Relaxed structures from a DFT study of interstitial H in amorphous In-Ga-Zn oxide (In:Ga:Zn = 1:1:2)

They can include metastable forms and reference structures, such as a clean host or a free molecule. Learned potentials proposed many of the starting structures, and made any amorphous part.

A periodic cell (Ga18HIn18O90Zn36, charge +1), relaxed in r2SCAN:
163
Lattice="12.8336 0 0 0 12.8336 0 0 0 12.8336" pbc="T T T"
O 2.214 12.601 0.038
O 3.062 7.202 0.051
Zn 4.91 7.902 0.061
O 7.838 9.349 0.05
Zn 5.729 12.329 0.075
O 11.475 5.355 0.173
O 8.101 5.897 0.222
Zn 11.808 1.677 0.515
O 7.61 12.695 0.69
Zn 8.126 7.638 1.025
Ga 8.299 1.65 1.113
O 3.607 2.132 1.13
O 12.482 12.732 1.138
O 0.661 7.143 1.239
O 10.144 7.843 1.211
O 1.598 10.052 1.347
Zn 3.074 11.217 1.319
Ga 2.12 1.077 1.401
O 10.123 1.402 1.383
O 0.783 2.393 1.421
O 9.956 10.684 1.365
Zn 7.947 10.812 1.4
O 5.519 4.632 1.484
Ga 2.256 6.236 1.454
O 4.884 11.513 1.587
O 5.48 7.778 1.871
In 11.619 6.513 1.952
Zn 4.099 3.565 2.288
In 10.787 12.415 2.254
Zn 10.429 9.221 2.563
Zn 0.776 3.759 2.74
O 2.521 4.843 2.701
O 7.864 2.165 2.812
In 6.333 5.987 2.793
Zn 1.092 8.8 2.84
O 2.481 0.021 2.904
O 7.985 7.191 2.9
O 2.686 7.549 2.983
O 7.098 10.526 3.111
O 12.03 8.398 3.228
O 12.128 4.937 3.262
Ga 4.43 8.188 3.287
Ga 5.384 11.145 3.317
Zn 1.019 11.855 3.604
O 9.228 12.427 3.639
Zn 6.537 2.911 3.913
O 12.112 12.516 3.902
O 4.648 2.747 4.024
O 4.223 9.849 3.991
Zn 3.729 0.87 4.2
O 9.458 9.424 4.273
Ga 8.426 10.947 4.316
In 9.087 1.515 4.44
O 7.1 4.832 4.431
O 4.917 6.671 4.394
O 1.076 10.105 4.411
In 2.901 6.028 4.544
Ga 8.534 7.833 4.503
O 5.276 12.501 4.55
O 0.875 3.431 4.877
O 9.844 6.545 4.919
Zn 11.951 9.479 4.856
Ga 8.883 4.993 5.141
Ga 12.504 4.978 5.068
H 1.727 3.806 5.194
O 0.946 6.333 5.188
O 9.432 3.32 5.323
Zn 2.758 9.974 5.383
O 7.204 1.604 5.583
O 7.19 7.869 5.73
Ga 11.691 12.576 5.684
O 3.021 1.46 5.882
Ga 6.471 12.797 5.945
O 10.3 0.852 6.048
O 7.729 11.397 5.96
O 3.222 4.751 6.117
O 11.133 10.854 6.088
In 4.345 2.97 6.219
In 6.271 5.979 6.26
O 2.751 8.145 6.326
Zn 1.241 1.978 6.384
O 12.1 8.249 6.393
O 0.373 0.272 6.598
Ga 0.966 7.539 6.579
O 11.658 5.006 6.664
Zn 10.732 6.792 6.668
O 2.879 11.424 6.695
Zn 7.856 3.043 6.821
O 8.233 5.297 6.885
O 6.032 3.882 7.015
Zn 7.066 9.348 6.981
Zn 9.4 11.322 7.173
O 5.173 9.679 7.282
Zn 11.856 9.842 7.587
O 5.691 12.619 7.603
Ga 4.125 8.194 7.651
Ga 4.389 11.303 7.682
Ga 1.437 12.064 7.721
O 8.762 9.62 7.762
Zn 10.352 1.542 7.871
O 1.298 3.279 7.855
O 5.308 6.821 7.936
Zn 2.705 4.668 7.981
Zn 12.422 4.081 8.222
O 0.7 10.51 8.245
O 0.763 6.907 8.27
O 8.939 2.865 8.43
O 3.916 3 8.397
O 10.052 6.785 8.496
O 10.213 12.453 8.463
In 8.964 5.007 8.838
O 11.706 2.334 9.01
O 1.7 0.355 9.22
Zn 2.332 2.258 9.197
In 5.68 3.598 9.222
O 3.258 8.467 9.266
O 11.449 9.15 9.339
In 9.272 8.712 9.507
O 4.08 11.549 9.497
Ga 2.013 7.168 9.574
O 6.677 1.82 9.711
O 2.928 5.583 9.651
In 11.812 7.081 9.711
O 7.065 5.045 9.793
Zn 6.172 6.832 9.819
In 5.784 12.818 9.799
Zn 12.801 1.072 10.038
O 12.328 5.055 10.026
O 7.226 8.469 10.042
Zn 0.175 10.225 10.089
Ga 10.502 12.098 10.203
Zn 3.605 9.947 10.537
In 8.503 2.362 10.576
Zn 11.348 3.475 10.674
O 12.28 12.106 10.727
O 9.586 4.233 10.764
Zn 2.813 0.052 10.943
O 0.801 7.309 10.976
O 9.575 10.645 10.963
O 9.575 0.651 11.09
O 2.486 2.13 11.112
O 10.137 7.532 11.134
O 6.791 11.472 11.069
O 1.809 10.231 11.257
O 4.982 3.785 11.357
Ga 6.719 9.622 11.374
O 4.715 0.424 11.586
In 3.62 5.417 11.595
O 5.445 6.459 11.635
O 12.467 2.284 11.671
Zn 8.447 12.118 11.84
Zn 0.192 5.581 11.92
O 4.951 9.508 11.85
Zn 4.223 2.209 12.136
Zn 9.784 5.761 12.141
O 12.293 9.624 12.289
Zn 1.321 3.023 12.355
In 6.631 4.645 12.44
In 10.276 9.252 12.439
O 7.693 2.708 12.546
In 1.323 8.579 12.598
In 0.423 11.441 12.635
O 1.89 4.854 12.69

A periodic cell (Ga18HIn18O90Zn36, charge +1), relaxed in HSE06:
163
Lattice="12.8336 0 0 0 12.8336 0 0 0 12.8336" pbc="T T T"
O 3.05 7.201 0.034
O 2.203 12.608 0.043
Zn 4.899 7.894 0.058
O 7.843 9.347 0.053
Zn 5.731 12.349 0.101
O 11.476 5.364 0.173
O 8.098 5.892 0.189
Zn 11.824 1.667 0.518
O 7.615 12.693 0.688
Zn 8.144 7.617 1.014
Ga 8.305 1.648 1.117
O 3.611 2.14 1.122
O 12.469 12.714 1.136
O 0.66 7.139 1.212
O 10.155 7.844 1.206
O 1.602 10.046 1.331
Zn 3.066 11.229 1.313
Ga 2.135 1.083 1.403
O 10.125 1.39 1.367
O 0.795 2.388 1.417
Ga 2.254 6.247 1.439
O 9.961 10.683 1.375
Zn 7.953 10.804 1.405
O 5.558 4.623 1.528
O 4.876 11.518 1.601
In 11.631 6.521 1.935
O 5.45 7.767 1.877
Zn 4.11 3.561 2.29
In 10.777 12.417 2.251
Zn 10.421 9.211 2.57
Zn 0.777 3.762 2.731
O 2.526 4.851 2.679
O 7.874 2.149 2.819
In 6.315 6.012 2.821
Zn 1.093 8.818 2.833
O 2.478 0.04 2.91
O 7.968 7.199 2.895
O 2.67 7.544 2.977
O 7.095 10.543 3.115
O 12.035 8.404 3.219
O 12.139 4.958 3.252
Ga 4.406 8.188 3.288
Ga 5.381 11.142 3.324
Zn 1.009 11.881 3.608
O 9.236 12.427 3.648
Zn 6.557 2.929 3.911
O 12.094 12.507 3.898
O 4.665 2.75 4.026
O 4.22 9.846 3.99
Zn 3.748 0.872 4.212
O 9.438 9.421 4.267
Ga 8.425 10.951 4.315
O 7.091 4.855 4.443
O 4.892 6.677 4.393
O 1.087 10.123 4.403
In 9.076 1.501 4.457
In 2.897 6.012 4.52
Ga 8.523 7.831 4.498
O 5.277 12.485 4.567
O 0.883 3.443 4.866
O 9.824 6.547 4.927
Zn 11.982 9.479 4.859
Ga 8.873 4.997 5.145
Ga 12.518 4.987 5.054
H 1.728 3.815 5.196
O 0.964 6.331 5.188
O 9.396 3.318 5.305
Zn 2.759 9.982 5.394
O 7.206 1.583 5.592
O 7.184 7.857 5.729
Ga 11.685 12.575 5.682
O 3.038 1.481 5.886
O 10.317 0.872 6.043
O 7.736 11.394 5.96
Ga 6.471 12.783 5.959
O 3.204 4.749 6.098
O 11.136 10.854 6.09
In 4.342 2.995 6.208
In 6.286 5.978 6.286
O 2.743 8.164 6.347
Zn 1.248 1.979 6.373
O 12.115 8.243 6.388
O 0.385 0.264 6.571
O 11.669 5.005 6.643
Ga 0.975 7.529 6.581
Zn 10.736 6.783 6.67
O 2.881 11.425 6.718
Zn 7.852 3.041 6.814
O 8.235 5.291 6.89
O 6.027 3.884 7.006
Zn 7.06 9.333 6.985
Zn 9.4 11.298 7.182
O 5.169 9.681 7.305
Zn 11.873 9.831 7.583
O 5.702 12.602 7.621
Ga 4.12 8.197 7.658
Ga 4.389 11.303 7.702
Ga 1.431 12.072 7.72
O 8.748 9.609 7.785
Zn 10.338 1.533 7.882
O 1.304 3.277 7.851
O 5.307 6.83 7.931
Zn 2.706 4.667 7.977
Zn 12.431 4.082 8.215
O 0.761 6.907 8.269
O 0.688 10.533 8.259
O 8.918 2.858 8.436
O 3.929 3.026 8.394
O 10.052 6.763 8.505
O 10.208 12.443 8.466
In 8.957 4.993 8.836
O 11.706 2.337 9
O 1.692 0.365 9.212
Zn 2.355 2.249 9.179
In 5.689 3.59 9.222
O 3.25 8.462 9.268
O 11.444 9.136 9.331
In 9.277 8.699 9.512
O 4.08 11.559 9.512
O 2.921 5.596 9.65
Ga 2.002 7.172 9.574
O 6.663 1.816 9.731
In 11.805 7.08 9.71
O 7.057 5.042 9.754
Zn 6.183 6.827 9.835
In 5.792 12.808 9.813
Zn 12.795 1.075 10.041
O 12.32 5.066 10.023
O 7.244 8.457 10.061
Zn 0.161 10.234 10.097
Ga 10.493 12.099 10.205
Zn 3.604 9.941 10.539
In 8.486 2.364 10.583
Zn 11.352 3.476 10.657
O 12.268 12.112 10.737
O 9.578 4.216 10.752
Zn 2.819 0.057 10.944
O 0.79 7.323 10.969
O 9.587 10.645 10.976
O 9.551 0.654 11.067
O 2.496 2.123 11.101
O 10.146 7.543 11.134
O 6.801 11.463 11.053
O 1.805 10.232 11.265
O 4.992 3.794 11.366
Ga 6.731 9.62 11.376
O 4.727 0.42 11.592
In 3.62 5.415 11.577
O 5.44 6.438 11.647
O 12.467 2.292 11.671
O 4.965 9.493 11.838
Zn 8.444 12.115 11.836
Zn 0.194 5.595 11.919
Zn 4.228 2.208 12.123
Zn 9.788 5.748 12.127
Zn 1.329 3.017 12.344
O 12.292 9.634 12.289
In 10.284 9.254 12.442
In 6.619 4.634 12.483
O 7.693 2.71 12.556
In 1.315 8.584 12.589
In 0.422 11.44 12.639
O 1.898 4.853 12.665

A periodic cell (Ga18HIn18O90Zn36, charge +1), relaxed in r2SCAN:
163
Lattice="12.8336 0 0 0 12.8336 0 0 0 12.8336" pbc="T T T"
Zn 4.88 7.879 0.048
O 3.034 7.167 0.07
O 7.833 9.369 0.065
Zn 5.765 12.24 0.094
O 11.432 5.395 0.171
O 8.067 5.941 0.237
O 2.24 12.575 0.164
Zn 11.723 1.822 0.638
O 7.632 12.705 0.701
O 12.353 12.817 1.013
Zn 8.097 7.67 1.072
Ga 8.249 1.681 1.15
O 3.587 2.133 1.164
O 0.631 7.1 1.184
O 10.117 7.864 1.231
O 1.613 10.018 1.347
O 0.799 2.379 1.421
O 9.92 10.668 1.378
Zn 7.936 10.815 1.423
Zn 3.066 11.189 1.432
Ga 2.105 1.066 1.495
O 10.063 1.484 1.526
O 5.536 4.587 1.457
Ga 2.238 6.289 1.531
O 4.876 11.54 1.63
O 5.485 7.74 1.83
In 11.596 6.533 1.97
In 10.732 12.407 2.201
Zn 4.089 3.596 2.309
Zn 10.387 9.213 2.616
O 2.524 4.833 2.676
O 7.782 2.17 2.846
Zn 0.72 3.699 2.802
In 6.344 5.944 2.775
O 7.954 7.191 2.935
Zn 1.082 8.866 2.878
O 2.465 0.057 3.022
O 2.63 7.537 3.023
O 7.116 10.542 3.137
Ga 4.411 8.12 3.237
O 12.035 8.437 3.224
O 12.126 5.019 3.264
Ga 5.401 11.125 3.344
O 9.237 12.451 3.696
O 12.013 12.085 3.8
O 4.255 9.789 3.93
Zn 6.514 2.926 4
Zn 1.079 11.961 3.957
O 4.612 2.779 4.061
Zn 3.796 0.893 4.225
O 4.884 6.623 4.3
O 9.411 9.414 4.313
In 9.073 1.559 4.437
Ga 8.431 10.967 4.363
O 7.021 4.835 4.497
O 1.129 10.084 4.492
In 2.912 5.873 4.559
Ga 8.438 7.847 4.561
O 5.278 12.471 4.582
O 0.661 3.295 4.707
Zn 11.969 9.549 4.84
O 9.749 6.575 4.99
Ga 12.537 4.832 5.083
Ga 8.783 5.042 5.267
O 1.03 6.165 5.317
Zn 2.856 9.795 5.326
O 9.293 3.347 5.41
Ga 11.609 12.538 5.538
O 7.196 1.551 5.616
O 7.044 7.874 5.736
O 3.099 1.463 5.947
O 0.549 0.16 5.979
O 10.437 0.99 5.989
O 7.725 11.391 6.012
Ga 6.448 12.758 5.998
Zn 1.242 2.123 6.063
O 11.074 10.867 6.133
In 4.381 2.999 6.282
O 3.751 5.021 6.267
In 6.08 5.93 6.279
O 2.785 8.088 6.384
O 12.141 8.256 6.35
Ga 0.986 7.498 6.57
O 2.988 11.268 6.558
O 11.627 5.005 6.657
Zn 10.765 6.799 6.658
Zn 7.877 2.942 6.892
O 8.101 5.409 6.968
O 6.102 3.755 7.13
Zn 7.031 9.284 7.052
Zn 9.379 11.306 7.238
Ga 1.443 12.008 7.276
H 2.866 0.842 7.391
O 5.176 9.691 7.476
Zn 11.865 9.813 7.569
O 1.34 3.386 7.668
Ga 4.119 8.192 7.733
O 5.633 12.611 7.657
O 8.738 9.608 7.798
Ga 4.318 11.303 7.782
Zn 10.453 1.589 7.867
Zn 2.777 4.721 7.951
O 5.328 6.851 8.027
O 2.359 0.505 8.199
Zn 12.473 4.137 8.196
O 0.622 10.725 8.185
O 0.732 6.971 8.291
O 9.012 2.881 8.468
O 3.873 3.038 8.473
O 10.066 6.809 8.507
O 10.176 12.522 8.46
In 8.916 5.049 8.845
O 11.819 2.353 9.039
Zn 2.185 2.28 9.063
In 5.667 3.563 9.271
O 3.199 8.496 9.314
O 11.507 9.196 9.351
In 9.291 8.724 9.529
O 2.921 5.606 9.649
Ga 1.98 7.166 9.598
O 4.02 11.597 9.625
O 6.708 1.806 9.742
In 11.814 7.109 9.73
Zn 6.174 6.827 9.841
In 5.797 12.823 9.824
O 7.039 5.002 9.911
O 12.361 5.094 9.999
Zn 0.217 10.324 10.038
O 7.243 8.457 10.084
Ga 10.539 12.154 10.19
Zn 12.764 1.235 10.351
In 8.532 2.385 10.596
Zn 11.308 3.601 10.637
Zn 3.593 9.92 10.592
O 12.34 12.191 10.693
O 1.899 1.632 10.848
O 9.539 4.3 10.776
O 0.788 7.316 11.007
O 9.616 10.696 10.964
O 9.608 0.681 11.122
O 10.144 7.581 11.149
O 6.783 11.479 11.117
Zn 2.927 12.781 11.103
O 1.79 10.311 11.257
O 4.906 3.738 11.387
Ga 6.721 9.614 11.395
In 3.579 5.412 11.602
O 5.407 6.441 11.629
O 4.764 0.47 11.655
O 12.302 2.505 11.821
Zn 8.477 12.131 11.848
O 4.952 9.516 11.886
Zn 0.185 5.567 11.973
Zn 9.756 5.82 12.169
Zn 1.325 2.918 12.325
O 12.285 9.668 12.327
Zn 4.51 2.196 12.367
In 6.632 4.686 12.385
In 10.273 9.282 12.47
O 7.637 2.705 12.552
O 1.874 4.731 12.586
In 1.282 8.588 12.607
In 0.421 11.469 12.674

A periodic cell (Ga18HIn18O90Zn36, charge +1), relaxed in HSE06:
163
Lattice="12.8336 0 0 0 12.8336 0 0 0 12.8336" pbc="T T T"
Zn 4.867 7.87 0.045
O 3.021 7.156 0.064
O 7.831 9.363 0.068
Zn 5.764 12.236 0.101
O 11.444 5.414 0.164
O 8.073 5.934 0.203
O 2.228 12.584 0.169
Zn 11.726 1.8 0.631
O 7.628 12.697 0.698
O 12.327 12.791 0.995
Zn 8.119 7.646 1.062
Ga 8.246 1.672 1.155
O 3.603 2.141 1.161
O 0.64 7.114 1.188
O 10.129 7.863 1.229
O 1.619 10.014 1.328
O 0.809 2.371 1.414
O 9.922 10.665 1.388
Zn 7.939 10.805 1.428
Zn 3.055 11.208 1.431
Ga 2.127 1.079 1.496
O 10.056 1.465 1.505
O 5.572 4.585 1.494
Ga 2.251 6.333 1.555
O 4.872 11.534 1.636
O 5.449 7.727 1.837
In 11.612 6.54 1.949
In 10.725 12.407 2.201
Zn 4.096 3.602 2.311
Zn 10.38 9.205 2.623
O 2.536 4.858 2.669
Zn 0.719 3.705 2.787
In 6.324 5.966 2.802
O 7.79 2.147 2.855
O 7.933 7.2 2.932
Zn 1.075 8.895 2.868
O 2.473 0.076 3.023
O 2.625 7.555 3.04
O 7.11 10.557 3.14
Ga 4.403 8.131 3.249
O 12.035 8.449 3.222
O 12.136 5.04 3.251
Ga 5.398 11.132 3.348
O 9.243 12.446 3.702
O 12.013 12.157 3.794
O 4.259 9.795 3.939
Zn 6.533 2.942 3.996
Zn 1.071 12 3.969
O 4.63 2.79 4.066
Zn 3.817 0.904 4.23
O 4.871 6.636 4.309
O 9.389 9.409 4.309
Ga 8.427 10.967 4.36
In 9.06 1.537 4.456
O 7.014 4.855 4.507
O 1.133 10.113 4.481
In 2.918 5.875 4.559
Ga 8.43 7.84 4.557
O 5.284 12.469 4.593
O 0.656 3.298 4.69
Zn 11.996 9.539 4.85
O 9.733 6.572 4.996
Ga 12.548 4.838 5.064
Ga 8.779 5.038 5.263
O 1.048 6.16 5.318
Zn 2.85 9.802 5.331
O 9.273 3.341 5.382
Ga 11.607 12.546 5.539
O 7.198 1.54 5.628
O 7.053 7.852 5.748
O 3.111 1.488 5.944
O 0.55 0.163 5.982
O 10.431 0.988 5.996
O 7.734 11.395 6.007
Ga 6.453 12.752 6.009
Zn 1.247 2.139 6.055
O 11.088 10.867 6.122
In 4.381 3.02 6.278
O 3.744 5.023 6.26
In 6.099 5.925 6.304
O 2.776 8.099 6.397
O 12.155 8.249 6.355
O 11.64 5.006 6.635
Ga 0.991 7.483 6.576
O 2.991 11.263 6.574
Zn 10.764 6.787 6.66
Zn 7.875 2.952 6.886
O 8.109 5.38 6.972
O 6.093 3.757 7.128
Zn 7.029 9.259 7.068
Zn 9.382 11.29 7.234
Ga 1.451 12.017 7.275
H 2.871 0.851 7.365
O 5.173 9.686 7.487
Zn 11.885 9.814 7.565
O 1.347 3.39 7.667
Ga 4.114 8.193 7.737
O 5.649 12.593 7.67
O 8.729 9.605 7.822
Ga 4.324 11.3 7.79
Zn 10.433 1.572 7.885
Zn 2.783 4.725 7.957
O 5.329 6.859 8.023
O 2.379 0.511 8.175
Zn 12.478 4.137 8.184
O 0.615 10.754 8.19
O 0.733 6.968 8.294
O 8.991 2.873 8.478
O 3.886 3.061 8.476
O 10.06 6.791 8.516
O 10.175 12.501 8.466
In 8.91 5.035 8.85
Zn 2.209 2.273 9.047
O 11.819 2.351 9.026
In 5.677 3.556 9.273
O 3.19 8.495 9.31
O 11.507 9.187 9.341
In 9.295 8.713 9.533
Ga 1.974 7.171 9.602
O 4.025 11.601 9.627
O 2.927 5.625 9.651
In 11.809 7.112 9.726
O 6.69 1.799 9.763
In 5.798 12.811 9.832
O 7.035 4.999 9.887
Zn 6.178 6.821 9.854
O 12.342 5.103 9.987
Zn 0.208 10.336 10.036
O 7.256 8.447 10.095
Ga 10.526 12.147 10.196
Zn 12.749 1.23 10.35
In 8.511 2.384 10.605
Zn 11.308 3.593 10.612
Zn 3.589 9.92 10.589
O 12.322 12.187 10.7
O 1.882 1.621 10.825
O 9.532 4.277 10.768
O 0.779 7.324 11.002
O 9.619 10.689 10.979
O 9.579 0.678 11.098
O 10.153 7.594 11.145
O 6.78 11.47 11.111
Zn 2.927 12.798 11.113
O 1.781 10.304 11.264
O 4.921 3.744 11.397
Ga 6.728 9.607 11.397
In 3.576 5.401 11.595
O 5.399 6.419 11.64
O 4.767 0.465 11.657
O 12.285 2.5 11.816
Zn 8.469 12.125 11.846
O 4.959 9.498 11.87
Zn 0.195 5.561 11.955
Zn 9.768 5.807 12.152
Zn 1.309 2.903 12.306
O 12.281 9.671 12.34
Zn 4.55 2.193 12.375
In 6.623 4.685 12.417
O 1.874 4.707 12.534
In 10.278 9.283 12.474
O 7.624 2.701 12.563
In 1.267 8.588 12.6
In 0.421 11.462 12.676

A periodic cell (Ga18HIn18O90Zn36, charge +1), relaxed in r2SCAN:
163
Lattice="12.8336 0 0 0 12.8336 0 0 0 12.8336" pbc="T T T"
O 3.039 7.189 0.013
O 2.189 12.585 0.032
O 11.47 5.358 0.131
Zn 4.892 7.882 0.05
O 7.838 9.342 0.054
Zn 5.728 12.32 0.069
O 8.092 5.904 0.234
Zn 11.79 1.646 0.509
O 7.61 12.694 0.674
Ga 8.303 1.642 1.121
O 3.604 2.086 1.125
Zn 8.105 7.634 1.062
O 12.454 12.699 1.137
O 0.627 7.124 1.177
O 10.13 7.823 1.231
O 1.588 10.033 1.328
Zn 3.075 11.175 1.254
Ga 2.109 1.048 1.406
O 10.12 1.395 1.407
O 0.771 2.359 1.392
Ga 2.217 6.216 1.417
O 9.942 10.654 1.396
Zn 7.939 10.817 1.396
O 5.532 4.609 1.454
O 4.864 11.51 1.573
In 11.61 6.482 1.949
O 5.47 7.779 1.855
Zn 4.081 3.562 2.209
In 10.762 12.397 2.266
O 2.521 4.802 2.628
Zn 10.396 9.181 2.61
O 7.856 2.158 2.817
Zn 0.741 3.613 2.829
In 6.301 5.973 2.786
Zn 1.077 8.79 2.827
O 2.459 0.049 2.946
O 7.968 7.15 2.936
O 2.642 7.517 2.941
O 7.081 10.533 3.105
O 12.137 4.952 3.242
Ga 4.376 8.174 3.251
O 12.023 8.389 3.25
Ga 5.363 11.135 3.299
Zn 1.002 11.846 3.583
O 9.201 12.433 3.65
Zn 6.514 2.885 3.89
O 12.092 12.483 3.897
O 4.605 2.766 3.973
O 4.192 9.844 3.95
Zn 3.702 0.84 4.259
O 4.868 6.66 4.322
O 9.403 9.404 4.303
Ga 8.401 10.949 4.323
In 2.884 5.893 4.441
O 1.078 10.101 4.395
In 9.076 1.526 4.461
O 6.97 4.804 4.491
O 5.26 12.491 4.54
Ga 8.463 7.822 4.555
O 0.809 3.341 4.772
Zn 11.988 9.473 4.875
O 9.741 6.531 5.03
Ga 12.591 4.846 5.051
Ga 8.76 4.992 5.217
O 1.012 6.26 5.182
O 9.358 3.331 5.367
Zn 2.764 10.02 5.367
O 7.16 1.62 5.578
Ga 11.713 12.591 5.683
O 7.093 7.846 5.753
Ga 6.447 12.8 5.94
O 10.299 0.844 6.049
O 3.128 1.483 6.007
In 4.276 3.133 6.042
O 7.722 11.42 5.97
O 11.157 10.854 6.091
Zn 1.259 2.09 6.152
O 3.616 5.087 6.241
In 6.074 5.969 6.274
O 2.781 8.245 6.323
O 12.184 8.211 6.428
O 0.413 0.351 6.534
Ga 1.058 7.526 6.513
O 11.727 4.974 6.652
Zn 10.817 6.738 6.66
O 2.872 11.482 6.672
Zn 7.775 3.009 6.879
O 8.018 5.21 6.938
Zn 7.055 9.315 7.018
O 5.857 3.727 7.214
Zn 9.404 11.337 7.165
O 5.174 9.715 7.305
Zn 11.875 9.831 7.578
O 5.647 12.658 7.591
Ga 4.115 8.239 7.669
Ga 4.364 11.321 7.684
Ga 1.42 12.131 7.691
O 1.504 3.347 7.785
Zn 2.443 5.042 7.799
O 8.768 9.625 7.754
Zn 10.374 1.561 7.858
H 4.32 1.464 8.022
O 5.32 6.894 7.99
O 1.116 6.608 8.097
Zn 12.51 4.045 8.169
O 0.69 10.567 8.219
O 8.958 2.862 8.432
O 10.047 6.744 8.478
O 10.227 12.462 8.466
O 4.191 1.96 8.848
In 8.912 4.999 8.838
O 11.781 2.35 8.96
O 1.651 0.373 9.222
Zn 2.267 2.31 9.194
In 5.701 3.443 9.315
O 3.234 8.473 9.283
O 11.496 9.08 9.314
In 9.268 8.72 9.502
O 4.045 11.551 9.496
O 3.026 5.505 9.647
Ga 2.08 7.101 9.592
In 5.72 0.027 9.812
O 6.818 1.744 9.798
Zn 6.163 6.8 9.834
In 11.742 7.035 9.783
O 7.044 4.983 9.866
O 12.399 5.055 9.979
Zn 12.782 1.051 10.058
O 7.228 8.448 10.051
Zn 0.199 10.22 10.057
Ga 10.507 12.069 10.201
Zn 3.6 9.954 10.544
In 8.606 2.352 10.614
Zn 11.39 3.503 10.629
O 9.627 4.252 10.747
O 12.281 12.073 10.727
Zn 2.78 0.068 10.912
O 0.796 7.301 10.902
O 9.568 10.611 10.936
O 9.634 0.62 11.135
O 2.438 2.162 11.105
O 10.104 7.53 11.137
O 6.762 11.467 11.061
O 4.977 3.725 11.348
O 1.796 10.218 11.255
Ga 6.715 9.614 11.372
O 4.67 0.397 11.609
In 3.634 5.374 11.608
O 12.425 2.271 11.661
O 5.448 6.423 11.654
O 4.945 9.49 11.846
Zn 8.415 12.124 11.794
Zn 0.207 5.58 11.923
Zn 4.171 2.176 12.133
Zn 9.762 5.748 12.159
O 12.269 9.594 12.28
Zn 1.279 3.011 12.371
In 6.655 4.632 12.409
In 10.249 9.246 12.467
O 7.752 2.729 12.558
In 1.305 8.563 12.567
In 0.4 11.414 12.635
O 1.886 4.84 12.673
